Relaxed structures from a DFT study of these cases:
- a 2-atom Ru cluster on β-Si3N4(10-10) with 4.5 NH2 and 4.5 NH per nm²
- a single Ru adatom on β-Si3N4(10-10) with 4.5 NH2 and 4.5 NH per nm²
- a 3-atom Ru cluster on β-Si3N4(10-10) with 4.5 NH2 and 4.5 NH per nm²
- a 4-atom Ru cluster on β-Si3N4(10-10) with 4.5 NH2 and 4.5 NH per nm²
- a 5-atom Ru cluster on β-Si3N4(10-10) with 4.5 NH2 and 4.5 NH per nm²
- a 6-atom Ru cluster on β-Si3N4(10-10) with 4.5 NH2 and 4.5 NH per nm²

They can include metastable forms and reference structures, such as a clean host or a free molecule. Learned potentials proposed many of the starting structures, and made any amorphous part.

A slab (H30N54RuSi36, net moment 2 μB), relaxed in r2SCAN+rVV10 with the first 48 atoms held:
121
Lattice="11.5584 0 0 -1.5723 11.451 0 0 0 27.6" pbc="T T F"
H 10.956 0.417 2
H 8.768 2.326 2
H 6.58 4.234 2
H 4.391 6.142 2
H 2.203 8.051 2
H 0.014 9.96 2
H 4.838 0.961 3.159
H 2.649 2.87 3.159
H 0.461 4.778 3.159
H 9.831 6.686 3.159
H 7.642 8.595 3.159
H 5.454 10.504 3.159
Si 10.872 0.317 3.477
Si 8.683 2.225 3.477
Si 6.495 4.134 3.477
Si 4.306 6.042 3.477
Si 2.118 7.951 3.477
Si -0.071 9.859 3.477
N 5.232 0.477 3.956
N 9.247 0.663 3.975
N 3.044 2.386 3.956
N 7.058 2.571 3.975
N 0.855 4.294 3.956
N 4.87 4.48 3.975
N 10.225 6.203 3.956
N 2.681 6.388 3.975
N 8.037 8.111 3.956
N 0.493 8.297 3.975
N 5.848 10.02 3.956
N 9.863 10.205 3.975
N 0.355 1.511 4.179
N 9.725 3.42 4.179
N 7.536 5.328 4.179
N 5.348 7.237 4.179
N 3.159 9.145 4.179
N 0.971 11.054 4.179
Si 1.998 1.186 4.629
Si -0.19 3.095 4.629
Si 9.18 5.004 4.629
Si 6.991 6.912 4.629
Si 4.803 8.82 4.629
Si 2.614 10.729 4.629
Si 6.138 1.516 4.997
Si 3.95 3.425 4.997
Si 1.761 5.333 4.997
Si -0.427 7.242 4.997
Si 8.943 9.15 4.997
Si 6.754 11.059 4.997
N 2.872 4.412 5.947
N 0.69 6.332 5.946
N 7.863 10.132 5.948
N 7.25 0.604 5.953
N 5.065 2.509 5.96
N 10.049 8.225 5.954
N 7.115 7.005 6.345
N 2.121 1.264 6.356
N -0.053 3.193 6.355
N 9.317 5.104 6.35
N 4.919 8.903 6.354
N 2.734 10.807 6.356
Si 3.223 0.326 7.308
Si 1.025 2.226 7.297
Si 10.4 4.162 7.311
Si 8.207 6.046 7.298
Si 6.018 7.953 7.293
Si 3.836 9.872 7.307
Si 7.343 0.71 7.687
Si 5.173 2.612 7.699
Si 2.968 4.518 7.672
Si 0.796 6.458 7.674
Si 10.156 8.327 7.684
Si 7.962 10.209 7.676
N 2.421 6.098 8.136
N 8.958 0.306 8.168
N 6.802 2.279 8.222
N 9.479 2.983 8.214
N 4.568 4.164 8.196
N 7.206 4.996 8.22
N 0.231 8.013 8.156
N 9.59 9.89 8.185
N 0.125 1.168 8.335
N 4.12 1.394 8.313
N 1.914 3.304 8.314
N 5.102 6.921 8.33
N 9.131 7.094 8.297
N 6.915 9.006 8.317
N 4.727 10.943 8.317
N -0.149 5.168 8.352
N 2.935 8.827 8.356
N 0.749 10.73 8.353
Si 10.049 1.471 8.79
Si 7.91 3.525 8.809
H 0.555 4.536 8.758
Si 5.648 5.354 8.813
Si 3.491 7.256 8.84
Si -0.873 11.062 8.848
Si 1.315 9.166 8.853
H 4.497 0.932 9.131
H 2.318 2.841 9.12
H 7.281 8.548 9.141
H 5.15 10.449 9.094
H 9.207 6.866 9.297
Ru 9.798 4.703 9.79
N 9.92 1.26 10.498
N 5.713 5.188 10.536
N 3.453 6.989 10.545
N 8.05 3.611 10.572
N 1.281 8.916 10.557
N -0.881 10.861 10.563
H 9.1 0.818 10.882
H 2.539 7.189 10.939
H 7.221 4.015 11.002
H 4.8 5.33 10.957
H 6.35 5.853 10.965
H 0.375 9.103 10.971
H 9.81 11.177 10.982
H -0.114 11.327 11.032
H 8.306 2.761 11.055
H 4.146 7.507 11.071
H 1.988 9.418 11.08
H 10.363 1.891 11.151

A slab (H30N54RuSi36), relaxed in r2SCAN+rVV10 with the first 48 atoms held:
121
Lattice="11.5584 0 0 -1.5723 11.451 0 0 0 27.6" pbc="T T F"
H 10.956 0.417 2
H 8.768 2.326 2
H 6.58 4.234 2
H 4.391 6.142 2
H 2.203 8.051 2
H 0.014 9.96 2
H 4.838 0.961 3.159
H 2.649 2.87 3.159
H 0.461 4.778 3.159
H 9.831 6.686 3.159
H 7.642 8.595 3.159
H 5.454 10.504 3.159
Si 10.872 0.317 3.477
Si 8.683 2.225 3.477
Si 6.495 4.134 3.477
Si 4.306 6.042 3.477
Si 2.118 7.951 3.477
Si -0.071 9.859 3.477
N 5.232 0.477 3.956
N 9.247 0.663 3.975
N 3.044 2.386 3.956
N 7.058 2.571 3.975
N 0.855 4.294 3.956
N 4.87 4.48 3.975
N 10.225 6.203 3.956
N 2.681 6.388 3.975
N 8.037 8.111 3.956
N 0.493 8.297 3.975
N 5.848 10.02 3.956
N 9.863 10.205 3.975
N 0.355 1.511 4.179
N 9.725 3.42 4.179
N 7.536 5.328 4.179
N 5.348 7.237 4.179
N 3.159 9.145 4.179
N 0.971 11.054 4.179
Si 1.998 1.186 4.629
Si -0.19 3.095 4.629
Si 9.18 5.004 4.629
Si 6.991 6.912 4.629
Si 4.803 8.82 4.629
Si 2.614 10.729 4.629
Si 6.138 1.516 4.997
Si 3.95 3.425 4.997
Si 1.761 5.333 4.997
Si -0.427 7.242 4.997
Si 8.943 9.15 4.997
Si 6.754 11.059 4.997
N 7.252 0.603 5.947
N 5.072 2.52 5.942
N 2.874 4.414 5.941
N 0.682 6.318 5.944
N 10.062 8.239 5.964
N 7.863 10.14 5.951
N 2.14 1.296 6.348
N 2.762 10.832 6.349
N -0.071 3.16 6.361
N 9.289 5.066 6.356
N 7.087 6.978 6.358
N 4.908 8.896 6.363
Si 3.291 0.409 7.281
Si 1.037 2.227 7.319
Si 10.408 4.141 7.306
Si 8.206 6.048 7.297
Si 6.019 7.971 7.312
Si 3.831 9.879 7.323
Si 7.356 0.722 7.675
Si 5.211 2.658 7.663
Si 2.984 4.512 7.663
Si 0.798 6.402 7.671
Si 10.164 8.338 7.718
Si 7.946 10.254 7.684
N 6.827 2.307 8.149
N 4.621 4.212 8.146
N 2.429 6.075 8.142
N 8.978 0.378 8.165
N 0.267 7.963 8.187
N 9.563 9.918 8.21
N 4.179 1.461 8.305
N 1.956 3.297 8.322
N -0.237 5.196 8.305
N 9.101 7.113 8.281
N 6.902 9.046 8.319
N 4.736 10.964 8.313
N 0.156 1.17 8.373
N 9.523 3.104 8.369
N 7.315 5.028 8.38
N 5.117 6.946 8.388
N 2.917 8.848 8.383
N 0.85 10.861 8.357
Si 10.087 1.523 8.836
Si 5.685 5.371 8.84
Si 3.465 7.273 8.818
Si 7.902 3.457 8.857
Si 1.257 9.265 8.891
Si -0.794 11.042 8.902
H 4.578 0.961 9.089
H 2.423 2.775 9.056
H 0.129 4.734 9.126
H 7.294 8.594 9.136
H 5.126 10.505 9.126
H 9.346 6.758 9.197
Ru -0.729 9.047 10.049
N 3.241 7.042 10.531
N 10.004 1.324 10.561
N 7.855 3.229 10.572
N 5.626 5.09 10.554
N 1.263 9.099 10.695
N -0.98 11.01 10.711
H 2.85 6.158 10.817
H 9.066 1.522 10.9
H 10.628 1.96 11.049
H 6.964 3.538 10.951
H 4.703 5.028 10.955
H 1.815 8.316 11.048
H 8.591 3.722 11.065
H 6.19 5.707 11.126
H 9.694 11.395 11.052
H 3.971 7.33 11.167
H 1.504 9.934 11.221
H -0.217 11.382 11.269

A slab (H30N54RuSi36, net moment 2 μB), relaxed in r2SCAN+rVV10 with the first 48 atoms held:
121
Lattice="11.5584 0 0 -1.5723 11.451 0 0 0 27.6" pbc="T T F"
H 10.956 0.417 2
H 8.768 2.326 2
H 6.58 4.234 2
H 4.391 6.142 2
H 2.203 8.051 2
H 0.014 9.96 2
H 4.838 0.961 3.159
H 2.649 2.87 3.159
H 0.461 4.778 3.159
H 9.831 6.686 3.159
H 7.642 8.595 3.159
H 5.454 10.504 3.159
Si 10.872 0.317 3.477
Si 8.683 2.225 3.477
Si 6.495 4.134 3.477
Si 4.306 6.042 3.477
Si 2.118 7.951 3.477
Si -0.071 9.859 3.477
N 5.232 0.477 3.956
N 9.247 0.663 3.975
N 3.044 2.386 3.956
N 7.058 2.571 3.975
N 0.855 4.294 3.956
N 4.87 4.48 3.975
N 10.225 6.203 3.956
N 2.681 6.388 3.975
N 8.037 8.111 3.956
N 0.493 8.297 3.975
N 5.848 10.02 3.956
N 9.863 10.205 3.975
N 0.355 1.511 4.179
N 9.725 3.42 4.179
N 7.536 5.328 4.179
N 5.348 7.237 4.179
N 3.159 9.145 4.179
N 0.971 11.054 4.179
Si 1.998 1.186 4.629
Si -0.19 3.095 4.629
Si 9.18 5.004 4.629
Si 6.991 6.912 4.629
Si 4.803 8.82 4.629
Si 2.614 10.729 4.629
Si 6.138 1.516 4.997
Si 3.95 3.425 4.997
Si 1.761 5.333 4.997
Si -0.427 7.242 4.997
Si 8.943 9.15 4.997
Si 6.754 11.059 4.997
N 7.245 0.584 5.936
N 5.038 2.497 5.923
N 2.877 4.418 5.949
N 0.688 6.326 5.947
N 10.061 8.235 5.943
N 7.868 10.123 5.92
N 2.114 1.278 6.365
N -0.083 3.176 6.369
N 9.296 5.084 6.371
N 7.124 7.003 6.364
N 4.941 8.932 6.365
N 2.755 10.847 6.366
Si 3.27 0.391 7.317
Si 1.064 2.281 7.322
Si 10.432 4.185 7.331
Si 8.258 6.109 7.324
Si 6.073 8.021 7.308
Si 3.869 9.926 7.32
Si 5.226 2.714 7.623
Si 8.056 10.304 7.621
Si 7.445 0.774 7.672
Si 3.025 4.582 7.67
Si 0.834 6.486 7.669
Si 10.217 8.398 7.662
N 6.918 2.478 7.848
N 9.127 0.448 7.978
N 4.673 4.277 8.141
N 2.47 6.155 8.142
N 0.288 8.07 8.139
N 9.682 9.986 8.114
N 4.244 1.456 8.272
N 2.001 3.355 8.281
N -0.214 5.279 8.291
N 9.162 7.202 8.296
N 6.998 9.109 8.291
N 4.85 10.93 8.35
N 5.181 7.007 8.395
N 2.973 8.882 8.368
N 0.815 10.825 8.413
N 0.199 1.288 8.457
N 9.568 3.185 8.485
N 7.389 5.118 8.464
Si 10.091 1.564 8.85
Si 7.902 3.502 8.826
H 5.474 10.284 8.839
Si 5.736 5.436 8.873
Si 3.54 7.319 8.853
Si 1.358 9.23 8.861
Si -0.824 11.14 8.871
H 7.361 8.666 9.125
H -0.064 4.992 9.247
H 9.427 6.823 9.194
H 4.021 1.497 9.261
H 1.979 3.199 9.278
Ru 6.564 1.218 9.799
N 9.87 1.163 10.513
N 7.498 3.089 10.507
N 5.68 5.225 10.596
N 3.467 7.053 10.56
N 1.3 8.955 10.567
N -0.901 10.835 10.572
H 8.944 0.832 10.781
H 6.811 3.742 10.903
H 2.548 7.299 10.922
H 0.387 9.182 10.95
H 9.746 11.082 10.946
H 4.747 5.393 10.961
H 8.283 2.966 11.133
H 6.303 5.87 11.072
H 4.149 7.595 11.079
H 1.997 9.483 11.08
H -0.194 11.323 11.11
H 10.298 1.709 11.247

A slab (H30N54RuSi36), relaxed in r2SCAN+rVV10 with the first 48 atoms held:
121
Lattice="11.5584 0 0 -1.5723 11.451 0 0 0 27.6" pbc="T T F"
H 10.956 0.417 2
H 8.768 2.326 2
H 6.58 4.234 2
H 4.391 6.142 2
H 2.203 8.051 2
H 0.014 9.96 2
H 4.838 0.961 3.159
H 2.649 2.87 3.159
H 0.461 4.778 3.159
H 9.831 6.686 3.159
H 7.642 8.595 3.159
H 5.454 10.504 3.159
Si 10.872 0.317 3.477
Si 8.683 2.225 3.477
Si 6.495 4.134 3.477
Si 4.306 6.042 3.477
Si 2.118 7.951 3.477
Si -0.071 9.859 3.477
N 5.232 0.477 3.956
N 9.247 0.663 3.975
N 3.044 2.386 3.956
N 7.058 2.571 3.975
N 0.855 4.294 3.956
N 4.87 4.48 3.975
N 10.225 6.203 3.956
N 2.681 6.388 3.975
N 8.037 8.111 3.956
N 0.493 8.297 3.975
N 5.848 10.02 3.956
N 9.863 10.205 3.975
N 0.355 1.511 4.179
N 9.725 3.42 4.179
N 7.536 5.328 4.179
N 5.348 7.237 4.179
N 3.159 9.145 4.179
N 0.971 11.054 4.179
Si 1.998 1.186 4.629
Si -0.19 3.095 4.629
Si 9.18 5.004 4.629
Si 6.991 6.912 4.629
Si 4.803 8.82 4.629
Si 2.614 10.729 4.629
Si 6.138 1.516 4.997
Si 3.95 3.425 4.997
Si 1.761 5.333 4.997
Si -0.427 7.242 4.997
Si 8.943 9.15 4.997
Si 6.754 11.059 4.997
N 7.25 0.599 5.945
N 5.062 2.506 5.943
N 2.871 4.409 5.937
N 0.683 6.325 5.947
N 10.058 8.237 5.946
N 7.869 10.144 5.945
N 2.127 1.272 6.358
N -0.062 3.182 6.356
N 9.306 5.087 6.357
N 7.122 6.999 6.358
N 4.925 8.902 6.362
N 2.739 10.803 6.364
Si 3.248 0.358 7.307
Si 1.06 2.27 7.307
Si 10.427 4.17 7.308
Si 8.237 6.075 7.31
Si 6.045 7.978 7.311
Si 3.86 9.887 7.32
Si 7.373 0.732 7.67
Si 5.188 2.641 7.669
Si 3.004 4.551 7.659
Si 0.819 6.451 7.677
Si 10.177 8.361 7.67
Si 7.986 10.272 7.671
N 9.008 0.398 8.143
N 6.821 2.307 8.144
N 4.636 4.215 8.135
N 2.463 6.129 8.1
N 0.258 8.037 8.145
N 9.623 9.938 8.151
N 4.153 1.423 8.309
N 1.967 3.338 8.294
N -0.233 5.247 8.294
N 9.138 7.153 8.309
N 6.947 9.059 8.305
N 4.763 10.968 8.312
N 0.161 1.23 8.367
N 9.532 3.132 8.372
N 7.345 5.038 8.375
N 5.157 6.942 8.371
N 2.971 8.855 8.412
N 0.775 10.77 8.372
Si 10.086 1.558 8.844
Si 7.901 3.463 8.848
Si 5.712 5.37 8.844
Si 1.334 9.189 8.814
Si -0.862 11.108 8.825
Si 3.518 7.256 8.873
H 4.555 0.955 9.111
H 9.506 6.708 9.14
H 7.307 8.614 9.139
H 5.147 10.51 9.129
H 2.285 2.933 9.164
H 0.027 4.897 9.207
N 5.651 5.087 10.549
N 10.025 1.293 10.552
N 7.85 3.2 10.556
N 3.453 6.965 10.565
N 1.208 9.16 10.606
N -0.927 10.883 10.553
H 0.697 6.433 10.672
H 9.107 1.528 10.922
H 6.941 3.447 10.938
H 4.726 5.27 10.93
H 0.257 9.507 10.85
H 9.682 11.029 10.888
H 1.22 0.109 11.048
H 1.832 9.879 10.986
H 10.71 1.827 11.076
H 8.557 3.71 11.073
H 6.324 5.62 11.088
H 4.201 7.406 11.114
Ru 1.755 7.373 11.344

A slab (H30N54RuSi36), relaxed in PBEsol with the first 48 atoms held:
121
Lattice="11.5584 0 0 -1.5723 11.451 0 0 0 27.6" pbc="T T F"
H 10.956 0.417 2
H 8.768 2.326 2
H 6.58 4.234 2
H 4.391 6.142 2
H 2.203 8.051 2
H 0.014 9.96 2
H 4.838 0.961 3.159
H 2.649 2.87 3.159
H 0.461 4.778 3.159
H 9.831 6.686 3.159
H 7.642 8.595 3.159
H 5.454 10.504 3.159
Si 10.872 0.317 3.477
Si 8.683 2.225 3.477
Si 6.495 4.134 3.477
Si 4.306 6.042 3.477
Si 2.118 7.951 3.477
Si -0.071 9.859 3.477
N 5.232 0.477 3.956
N 9.247 0.663 3.975
N 3.044 2.386 3.956
N 7.058 2.571 3.975
N 0.855 4.294 3.956
N 4.87 4.48 3.975
N 10.225 6.203 3.956
N 2.681 6.388 3.975
N 8.037 8.111 3.956
N 0.493 8.297 3.975
N 5.848 10.02 3.956
N 9.863 10.205 3.975
N 0.355 1.511 4.179
N 9.725 3.42 4.179
N 7.536 5.328 4.179
N 5.348 7.237 4.179
N 3.159 9.145 4.179
N 0.971 11.054 4.179
Si 1.998 1.186 4.629
Si -0.19 3.095 4.629
Si 9.18 5.004 4.629
Si 6.991 6.912 4.629
Si 4.803 8.82 4.629
Si 2.614 10.729 4.629
Si 6.138 1.516 4.997
Si 3.95 3.425 4.997
Si 1.761 5.333 4.997
Si -0.427 7.242 4.997
Si 8.943 9.15 4.997
Si 6.754 11.059 4.997
N 5.074 2.522 5.948
N 2.877 4.416 5.946
N 7.254 0.605 5.953
N 0.684 6.321 5.95
N 10.063 8.24 5.971
N 7.864 10.142 5.958
N 2.144 1.301 6.354
N -0.07 3.159 6.367
N 9.288 5.064 6.363
N 7.083 6.976 6.366
N 4.907 8.894 6.371
N 2.767 10.835 6.356
Si 3.298 0.416 7.291
Si 1.039 2.23 7.331
Si 10.408 4.14 7.318
Si 8.203 6.044 7.309
Si 6.017 7.97 7.329
Si 3.832 9.88 7.337
Si 7.355 0.722 7.686
Si 5.213 2.66 7.674
Si 2.983 4.511 7.674
Si 0.793 6.396 7.684
Si 10.16 8.335 7.733
Si 7.938 10.251 7.698
N 8.975 0.377 8.185
N 6.828 2.306 8.167
N 4.62 4.212 8.164
N 2.426 6.072 8.158
N 0.261 7.955 8.21
N 9.555 9.915 8.231
N 4.185 1.46 8.339
N -0.229 5.179 8.337
N 9.094 7.107 8.307
N 4.737 10.96 8.345
N 0.158 1.171 8.392
N 9.523 3.102 8.387
N 1.967 3.287 8.354
N 7.314 5.026 8.405
N 5.115 6.947 8.42
N 2.916 8.851 8.408
N 6.894 9.042 8.355
N 0.854 10.867 8.374
Si 3.458 7.272 8.847
Si 10.087 1.521 8.863
Si 7.903 3.454 8.886
Si 5.683 5.37 8.871
Si 1.253 9.265 8.911
Si -0.795 11.043 8.919
H 4.67 0.896 9.047
H 2.524 2.704 8.996
H 0.239 4.641 9.073
H 7.38 8.529 9.099
H 5.216 10.438 9.087
H 9.412 6.709 9.194
Ru -0.744 9.043 10.017
N 10.002 1.33 10.596
N 7.849 3.224 10.607
N 5.621 5.077 10.591
N 3.2 7.03 10.562
N 1.213 9.048 10.715
N -1.04 10.966 10.727
H 2.811 6.124 10.817
H 9.053 1.576 10.921
H 6.94 3.562 10.961
H 4.681 5.002 10.977
H 1.769 8.235 11.039
H 9.608 11.364 11.034
H 10.647 1.968 11.073
H 8.583 3.748 11.092
H 6.162 5.725 11.167
H 3.928 7.308 11.218
H 1.469 9.868 11.276
H -0.294 11.339 11.325

A slab (H30N54RuSi36), relaxed in rev-vdW-DF2 with the first 48 atoms held:
121
Lattice="11.5584 0 0 -1.5723 11.451 0 0 0 27.6" pbc="T T F"
H 10.956 0.417 2
H 8.768 2.326 2
H 6.58 4.234 2
H 4.391 6.142 2
H 2.203 8.051 2
H 0.014 9.96 2
H 4.838 0.961 3.159
H 2.649 2.87 3.159
H 0.461 4.778 3.159
H 9.831 6.686 3.159
H 7.642 8.595 3.159
H 5.454 10.504 3.159
Si 10.872 0.317 3.477
Si 8.683 2.225 3.477
Si 6.495 4.134 3.477
Si 4.306 6.042 3.477
Si 2.118 7.951 3.477
Si -0.071 9.859 3.477
N 5.232 0.477 3.956
N 9.247 0.663 3.975
N 3.044 2.386 3.956
N 7.058 2.571 3.975
N 0.855 4.294 3.956
N 4.87 4.48 3.975
N 10.225 6.203 3.956
N 2.681 6.388 3.975
N 8.037 8.111 3.956
N 0.493 8.297 3.975
N 5.848 10.02 3.956
N 9.863 10.205 3.975
N 0.355 1.511 4.179
N 9.725 3.42 4.179
N 7.536 5.328 4.179
N 5.348 7.237 4.179
N 3.159 9.145 4.179
N 0.971 11.054 4.179
Si 1.998 1.186 4.629
Si -0.19 3.095 4.629
Si 9.18 5.004 4.629
Si 6.991 6.912 4.629
Si 4.803 8.82 4.629
Si 2.614 10.729 4.629
Si 6.138 1.516 4.997
Si 3.95 3.425 4.997
Si 1.761 5.333 4.997
Si -0.427 7.242 4.997
Si 8.943 9.15 4.997
Si 6.754 11.059 4.997
N 7.253 0.604 5.957
N 5.073 2.521 5.952
N 2.875 4.415 5.951
N 0.683 6.319 5.955
N 10.064 8.241 5.974
N 7.865 10.141 5.962
N 2.141 1.298 6.358
N -0.071 3.161 6.371
N 9.288 5.066 6.367
N 7.086 6.977 6.368
N 4.909 8.896 6.374
N 2.764 10.834 6.359
Si 3.3 0.42 7.3
Si 1.045 2.237 7.34
Si 10.415 4.15 7.327
Si 8.214 6.057 7.319
Si 6.027 7.98 7.334
Si 3.84 9.889 7.343
Si 7.37 0.736 7.692
Si 5.225 2.673 7.679
Si 2.997 4.526 7.681
Si 0.81 6.417 7.689
Si 10.179 8.353 7.735
Si 7.96 10.267 7.703
N 8.996 0.396 8.185
N 6.847 2.327 8.166
N 4.639 4.232 8.164
N 2.446 6.094 8.162
N 0.281 7.983 8.212
N 9.582 9.934 8.234
N 4.19 1.476 8.332
N -0.227 5.209 8.33
N 9.112 7.127 8.305
N 6.911 9.06 8.347
N 4.744 10.978 8.342
N 0.173 1.189 8.424
N 9.542 3.125 8.424
N 1.967 3.31 8.35
N 7.335 5.049 8.437
N 5.135 6.967 8.444
N 2.934 8.868 8.434
N 0.866 10.88 8.402
Si 10.1 1.536 8.887
Si 7.916 3.47 8.909
Si 5.697 5.386 8.892
Si 3.477 7.287 8.868
Si 1.272 9.281 8.938
Si -0.78 11.057 8.95
H 4.587 0.972 9.126
H 2.434 2.783 9.093
H 0.124 4.753 9.172
H 9.339 6.785 9.241
H 7.293 8.611 9.181
H 5.133 10.516 9.165
Ru -0.719 9.055 10.107
N 10.002 1.316 10.62
N 7.845 3.214 10.63
N 5.617 5.077 10.611
N 3.228 7.041 10.586
N 1.264 9.116 10.755
N -0.971 11.011 10.772
H 9.048 1.507 10.95
H 2.824 6.148 10.86
H 6.935 3.518 10.996
H 4.679 5.002 10.999
H 10.618 1.96 11.124
H 8.571 3.719 11.144
H 1.813 8.319 11.111
H 9.688 11.389 11.111
H 6.17 5.699 11.203
H 3.956 7.324 11.239
H 1.517 9.957 11.289
H -0.206 11.392 11.342

A slab (H30N54Ru2Si36, net moment 4 μB), relaxed in r2SCAN+rVV10 with the first 48 atoms held:
122
Lattice="11.5584 0 0 -1.5723 11.451 0 0 0 27.6" pbc="T T F"
H 10.956 0.417 2
H 8.768 2.326 2
H 6.58 4.234 2
H 4.391 6.142 2
H 2.203 8.051 2
H 0.014 9.96 2
H 4.838 0.961 3.159
H 2.649 2.87 3.159
H 0.461 4.778 3.159
H 9.831 6.686 3.159
H 7.642 8.595 3.159
H 5.454 10.504 3.159
Si 10.872 0.317 3.477
Si 8.683 2.225 3.477
Si 6.495 4.134 3.477
Si 4.306 6.042 3.477
Si 2.118 7.951 3.477
Si -0.071 9.859 3.477
N 5.232 0.477 3.956
N 9.247 0.663 3.975
N 3.044 2.386 3.956
N 7.058 2.571 3.975
N 0.855 4.294 3.956
N 4.87 4.48 3.975
N 10.225 6.203 3.956
N 2.681 6.388 3.975
N 8.037 8.111 3.956
N 0.493 8.297 3.975
N 5.848 10.02 3.956
N 9.863 10.205 3.975
N 0.355 1.511 4.179
N 9.725 3.42 4.179
N 7.536 5.328 4.179
N 5.348 7.237 4.179
N 3.159 9.145 4.179
N 0.971 11.054 4.179
Si 1.998 1.186 4.629
Si -0.19 3.095 4.629
Si 9.18 5.004 4.629
Si 6.991 6.912 4.629
Si 4.803 8.82 4.629
Si 2.614 10.729 4.629
Si 6.138 1.516 4.997
Si 3.95 3.425 4.997
Si 1.761 5.333 4.997
Si -0.427 7.242 4.997
Si 8.943 9.15 4.997
Si 6.754 11.059 4.997
N 7.251 0.601 5.947
N 5.063 2.511 5.946
N 2.874 4.412 5.939
N 0.687 6.318 5.941
N 10.064 8.235 5.944
N 7.863 10.14 5.945
N 2.122 1.274 6.362
N -0.059 3.199 6.36
N 9.288 5.083 6.352
N 7.103 6.995 6.355
N 4.931 8.912 6.36
N 2.736 10.816 6.365
Si 3.256 0.378 7.314
Si 1.062 2.282 7.312
Si 10.425 4.189 7.312
Si 8.237 6.086 7.309
Si 6.057 7.996 7.313
Si 3.874 9.91 7.31
Si 7.386 0.749 7.672
Si 5.2 2.658 7.672
Si 3.014 4.553 7.658
Si 0.814 6.455 7.661
Si 10.183 8.36 7.672
Si 7.995 10.282 7.667
N 9.024 0.414 8.147
N 6.833 2.326 8.144
N 4.645 4.236 8.147
N 2.461 6.133 8.111
N 0.288 8.047 8.124
N 9.643 9.959 8.113
N 4.167 1.439 8.308
N 1.99 3.338 8.282
N -0.229 5.265 8.283
N 9.141 7.163 8.273
N 6.956 9.077 8.303
N 4.769 10.988 8.307
N 0.172 1.248 8.391
N 9.534 3.155 8.381
N 7.344 5.061 8.387
N 5.157 6.973 8.393
N 2.981 8.872 8.388
N 0.788 10.796 8.406
Si 3.517 7.284 8.825
Si 1.339 9.216 8.814
Si -0.861 11.115 8.815
Si 10.09 1.584 8.853
Si 7.905 3.486 8.865
Si 5.719 5.393 8.86
H 4.543 0.986 9.13
H 2.209 2.995 9.206
H 7.23 8.705 9.206
H 5.115 10.553 9.152
H -0.464 5.319 9.268
H 9.186 7.006 9.287
N 3.26 7.068 10.528
N 10.052 1.321 10.566
N 7.863 3.204 10.566
N 5.678 5.125 10.564
N 1.203 9.078 10.58
N -1.005 10.852 10.562
H 2.785 6.233 10.837
H 9.121 1.491 10.939
H 1.803 8.297 10.879
H 9.641 11.235 10.852
H 6.946 3.41 10.95
H 4.784 5.172 11.024
H 10.678 1.942 11.071
H 8.533 3.772 11.079
H 6.368 5.637 11.104
Ru -0.868 8.715 11.144
H 1.567 9.903 11.053
H -0.313 11.373 11.097
H 3.968 7.35 11.19
Ru 9.603 7.003 11.894

A slab (H30N54Ru2Si36, net moment 4 μB), relaxed in r2SCAN+rVV10 with the first 48 atoms held:
122
Lattice="11.5584 0 0 -1.5723 11.451 0 0 0 27.6" pbc="T T F"
H 10.956 0.417 2
H 8.768 2.326 2
H 6.58 4.234 2
H 4.391 6.142 2
H 2.203 8.051 2
H 0.014 9.96 2
H 4.838 0.961 3.159
H 2.649 2.87 3.159
H 0.461 4.778 3.159
H 9.831 6.686 3.159
H 7.642 8.595 3.159
H 5.454 10.504 3.159
Si 10.872 0.317 3.477
Si 8.683 2.225 3.477
Si 6.495 4.134 3.477
Si 4.306 6.042 3.477
Si 2.118 7.951 3.477
Si -0.071 9.859 3.477
N 5.232 0.477 3.956
N 9.247 0.663 3.975
N 3.044 2.386 3.956
N 7.058 2.571 3.975
N 0.855 4.294 3.956
N 4.87 4.48 3.975
N 10.225 6.203 3.956
N 2.681 6.388 3.975
N 8.037 8.111 3.956
N 0.493 8.297 3.975
N 5.848 10.02 3.956
N 9.863 10.205 3.975
N 0.355 1.511 4.179
N 9.725 3.42 4.179
N 7.536 5.328 4.179
N 5.348 7.237 4.179
N 3.159 9.145 4.179
N 0.971 11.054 4.179
Si 1.998 1.186 4.629
Si -0.19 3.095 4.629
Si 9.18 5.004 4.629
Si 6.991 6.912 4.629
Si 4.803 8.82 4.629
Si 2.614 10.729 4.629
Si 6.138 1.516 4.997
Si 3.95 3.425 4.997
Si 1.761 5.333 4.997
Si -0.427 7.242 4.997
Si 8.943 9.15 4.997
Si 6.754 11.059 4.997
N 7.248 0.598 5.948
N 2.874 4.418 5.949
N 0.685 6.319 5.942
N 10.055 8.223 5.942
N 7.87 10.139 5.945
N 5.064 2.511 5.95
N 2.12 1.272 6.364
N -0.066 3.184 6.361
N 9.306 5.104 6.359
N 7.095 6.989 6.352
N 4.913 8.902 6.356
N 2.74 10.818 6.36
Si 3.254 0.362 7.314
Si 1.064 2.281 7.315
Si 10.427 4.187 7.312
Si 8.233 6.093 7.314
Si 6.045 7.991 7.312
Si 3.864 9.901 7.316
Si 7.378 0.739 7.671
Si 5.195 2.655 7.677
Si 3.01 4.564 7.675
Si 0.822 6.46 7.661
Si 10.183 8.361 7.663
Si 7.994 10.269 7.673
N 9.024 0.412 8.131
N 4.644 4.234 8.147
N 2.455 6.144 8.148
N 0.269 8.039 8.119
N 9.657 9.954 8.123
N 6.833 2.32 8.155
N 4.151 1.441 8.307
N 1.973 3.346 8.306
N -0.205 5.246 8.282
N 9.139 7.17 8.282
N 6.951 9.071 8.276
N 4.766 10.982 8.304
N 0.172 1.252 8.413
N 9.54 3.155 8.396
N 7.345 5.062 8.388
N 5.157 6.972 8.4
N 2.969 8.884 8.409
N 0.791 10.781 8.4
Si 10.082 1.573 8.826
Si 1.325 9.19 8.836
Si -0.853 11.12 8.817
Si 7.9 3.49 8.86
Si 5.715 5.393 8.872
Si 3.528 7.299 8.864
H 4.474 1.023 9.169
H 2.318 2.915 9.153
H -0.029 4.936 9.226
H 5.042 10.605 9.203
H 8.925 7.209 9.274
H 7.044 8.876 9.278
N 1.072 8.977 10.538
N 9.957 1.32 10.574
N 7.866 3.233 10.575
N 5.681 5.12 10.575
N 3.485 7.033 10.57
N -1.001 10.974 10.585
H 9.048 1.698 10.875
H 6.937 3.412 10.947
H 0.554 8.173 10.858
H -0.391 10.207 10.894
H 4.771 5.339 10.968
H 2.584 7.074 11.021
H 0.918 0.357 11.056
H 10.652 1.848 11.097
H 8.496 3.855 11.074
H 6.368 5.677 11.079
H 4.164 7.549 11.119
Ru 8.517 10.582 11.142
H 1.783 9.244 11.204
Ru 7.917 8.635 11.865
